Relaxed structures: Fm-3m Cu(111) on R-3m PtCoO2(01-12)

12 cells of Cu(111) on 4 of PtCoO2(01-12), with [3-2-1] along [20-2-1]; the film is strained by +3.6% and +1.1% in the plane and −1.5% along its normal. The learned potential PET-MAD placed the film on the substrate, for up to three pairs of terminations. DFT then relaxed up to 6 Å on each side of the interface, with the rest of the substrate held and the rest of the film rigid, and the same atoms of each slab alone.

The interface (Co20Cu72O40Pt20), relaxed in r2SCAN+rVV10:
152
Lattice="2.8154 6.1582 0 -8.4461 6.1582 0 0 0 35.84" pbc="T T F"
O -1.406 2.413 6.831
O -7.036 8.571 6.831
O -4.221 8.571 6.831
O -1.406 8.571 6.831
Co -2.812 3.49 7.342
Co 0.003 3.489 7.342
Co -5.628 9.648 7.342
Co -2.813 9.648 7.342
Pt -7.037 6.692 7.386
Pt -4.222 6.692 7.386
Pt -1.406 6.692 7.386
Pt 1.409 6.692 7.386
O -4.221 4.723 7.798
O -1.405 4.723 7.798
O 1.41 4.722 7.798
O -4.221 10.881 7.798
O -2.815 3.092 9.147
O 0.001 3.092 9.147
O -5.63 9.25 9.147
O -2.815 9.25 9.147
Co -4.223 4.237 9.646
Co -1.407 4.237 9.646
Co 1.408 4.237 9.646
Co -4.223 10.395 9.646
Pt -0.001 1.155 9.69
Pt -5.632 7.313 9.69
Pt -2.816 7.313 9.69
Pt -0.001 7.313 9.69
O -5.63 5.376 10.184
O -2.815 5.376 10.184
O 0.001 5.376 10.184
O -5.63 11.535 10.184
O -4.222 3.728 11.474
O -1.407 3.728 11.474
O 1.409 3.728 11.474
O -4.222 9.886 11.474
Pt -1.408 1.792 11.996
Co -5.631 4.871 11.996
Co -2.815 4.871 11.996
Co 0 4.871 11.996
Pt -7.038 7.95 11.996
Pt -4.223 7.95 11.996
Pt -1.408 7.95 11.996
Co -5.631 11.029 11.996
O -7.038 6.022 12.519
O -4.223 6.022 12.52
O -1.408 6.022 12.518
O 1.407 6.022 12.517
O -5.631 4.369 13.818
O -2.819 4.367 13.816
O 0 4.365 13.813
O -5.628 10.527 13.814
Pt -2.823 2.431 14.321
Pt 0.004 2.428 14.317
Co -1.41 5.518 14.348
Co 1.409 5.517 14.346
Pt -5.629 8.589 14.313
Pt -2.817 8.592 14.331
Co -7.036 5.522 14.353
Co -4.225 5.524 14.353
O 0 0.507 14.851
O -5.63 6.675 14.854
O -2.814 6.668 14.863
O -0.003 6.665 14.852
O -4.227 5.032 16.176
O -1.407 5.011 16.162
O 1.411 5.015 16.162
O -4.223 11.183 16.176
Pt -1.406 3.068 16.621
Pt -7.03 9.229 16.645
Co -0.007 0.012 16.722
Pt -4.23 3.091 16.662
Co -5.63 6.165 16.74
Co -2.809 6.162 16.727
Co 0.001 6.162 16.705
Pt -4.229 9.236 16.659
O -1.423 1.137 17.184
O -7.057 7.312 17.198
O -4.205 7.305 17.213
O -1.391 7.312 17.199
Cu -3.578 4.461 18.897
Cu -3.089 9.639 18.934
Cu 0.78 3.994 18.956
Cu -1.27 5.491 18.98
Cu 1.138 6.522 19.011
Cu -1.052 8.059 19.039
Cu -5.508 8.712 18.977
Cu -5.258 11.13 18.961
Cu -1.517 3 19.11
Cu -5.749 5.913 19.15
Cu -3.499 7.002 19.059
Cu -7.753 7.525 19.052
Cu -0.844 1.607 21.02
Cu -3.005 3.117 21.022
Cu -0.625 4.184 21.039
Cu -5.059 4.632 21.041
Cu 1.712 5.189 20.993
Cu -2.755 5.694 20.979
Cu -0.376 6.723 20.999
Cu -4.907 7.273 21.035
Cu -2.534 8.252 21.005
Cu -6.966 8.803 21.007
Cu -4.589 9.809 20.995
Cu -7.232 6.203 21.061
Cu -2.332 1.8 23.039
Cu 0.014 2.835 23.043
Cu -4.449 3.327 23.049
Cu -2.112 4.372 23.023
Cu -6.556 4.88 23.037
Cu 0.244 5.402 23.038
Cu -4.214 5.914 23.03
Cu -1.864 6.925 23.024
Cu -3.978 8.474 23.044
Cu -6.085 10.021 23.018
Cu -0.241 0.264 23.052
Cu -6.337 7.455 23.052
Cu 0.647 1.491 25.055
Cu -1.464 3.03 25.055
Cu 0.882 4.056 25.055
Cu -3.576 4.57 25.055
Cu -1.23 5.596 25.055
Cu -5.687 6.109 25.055
Cu 1.116 6.622 25.055
Cu -3.341 7.136 25.055
Cu -0.995 8.162 25.055
Cu -5.453 8.675 25.055
Cu -3.107 9.701 25.055
Cu -5.218 11.241 25.055
Cu -0.83 1.687 27.057
Cu -2.941 3.226 27.057
Cu -0.595 4.253 27.057
Cu -5.053 4.766 27.057
Cu 1.751 5.279 27.057
Cu -2.707 5.792 27.057
Cu -7.165 6.306 27.057
Cu -0.361 6.819 27.057
Cu -4.818 7.332 27.057
Cu -2.472 8.358 27.057
Cu -6.93 8.871 27.057
Cu -4.584 9.898 27.057
Cu -0.199 0.336 29.047
Cu -2.31 1.875 29.047
Cu 0.036 2.902 29.047
Cu -4.422 3.415 29.047
Cu -2.076 4.441 29.047
Cu -6.533 4.955 29.047
Cu 0.27 5.468 29.047
Cu -4.187 5.981 29.047
Cu -1.841 7.007 29.047
Cu -6.299 7.52 29.047
Cu -3.952 8.547 29.047
Cu -6.064 10.086 29.047

The strained slab of Fm-3m Cu(111) alone (Cu72), relaxed in r2SCAN+rVV10:
72
Lattice="2.8154 6.1582 0 -8.4461 6.1582 0 0 0 23.04" pbc="T T F"
Cu 0.61 1.399 6.527
Cu -1.503 2.939 6.527
Cu 0.842 3.967 6.525
Cu -3.619 4.481 6.528
Cu -1.27 5.506 6.526
Cu -5.723 6.015 6.526
Cu 1.078 6.532 6.527
Cu -3.38 7.045 6.527
Cu -1.035 8.072 6.528
Cu -5.491 8.583 6.526
Cu -3.147 9.613 6.529
Cu -5.257 11.149 6.527
Cu -0.867 1.598 8.518
Cu -2.979 3.138 8.517
Cu -0.634 4.165 8.517
Cu -5.091 4.677 8.52
Cu 1.713 5.191 8.516
Cu -2.745 5.704 8.519
Cu -7.202 6.219 8.517
Cu -0.399 6.73 8.518
Cu -4.857 7.243 8.517
Cu -2.511 8.27 8.518
Cu -6.969 8.784 8.516
Cu -4.623 9.81 8.52
Cu -0.233 0.258 10.52
Cu -2.345 1.799 10.52
Cu 0.002 2.825 10.519
Cu -4.456 3.338 10.519
Cu -2.11 4.365 10.519
Cu -6.567 4.877 10.521
Cu 0.237 5.391 10.519
Cu -4.221 5.905 10.52
Cu -1.875 6.93 10.521
Cu -6.332 7.443 10.52
Cu -3.986 8.47 10.52
Cu -6.098 10.009 10.52
Cu 0.637 1.485 12.522
Cu -1.474 3.025 12.522
Cu 0.872 4.051 12.522
Cu -3.586 4.564 12.522
Cu -1.24 5.591 12.522
Cu -5.697 6.104 12.522
Cu 1.107 6.617 12.522
Cu -3.351 7.13 12.522
Cu -1.005 8.157 12.522
Cu -5.463 8.67 12.522
Cu -3.116 9.696 12.522
Cu -5.228 11.236 12.522
Cu -0.84 1.682 14.524
Cu -2.951 3.221 14.524
Cu -0.605 4.247 14.524
Cu -5.063 4.761 14.524
Cu 1.741 5.274 14.524
Cu -2.717 5.787 14.524
Cu -7.174 6.3 14.524
Cu -0.371 6.813 14.524
Cu -4.828 7.327 14.524
Cu -2.482 8.353 14.524
Cu -6.94 8.866 14.524
Cu -4.594 9.892 14.524
Cu -0.209 0.331 16.515
Cu -2.32 1.87 16.515
Cu 0.026 2.896 16.515
Cu -4.432 3.41 16.515
Cu -2.086 4.436 16.515
Cu -6.543 4.949 16.515
Cu 0.261 5.462 16.515
Cu -4.197 5.976 16.515
Cu -1.851 7.002 16.515
Cu -6.309 7.515 16.515
Cu -3.962 8.542 16.515
Cu -6.074 10.081 16.515
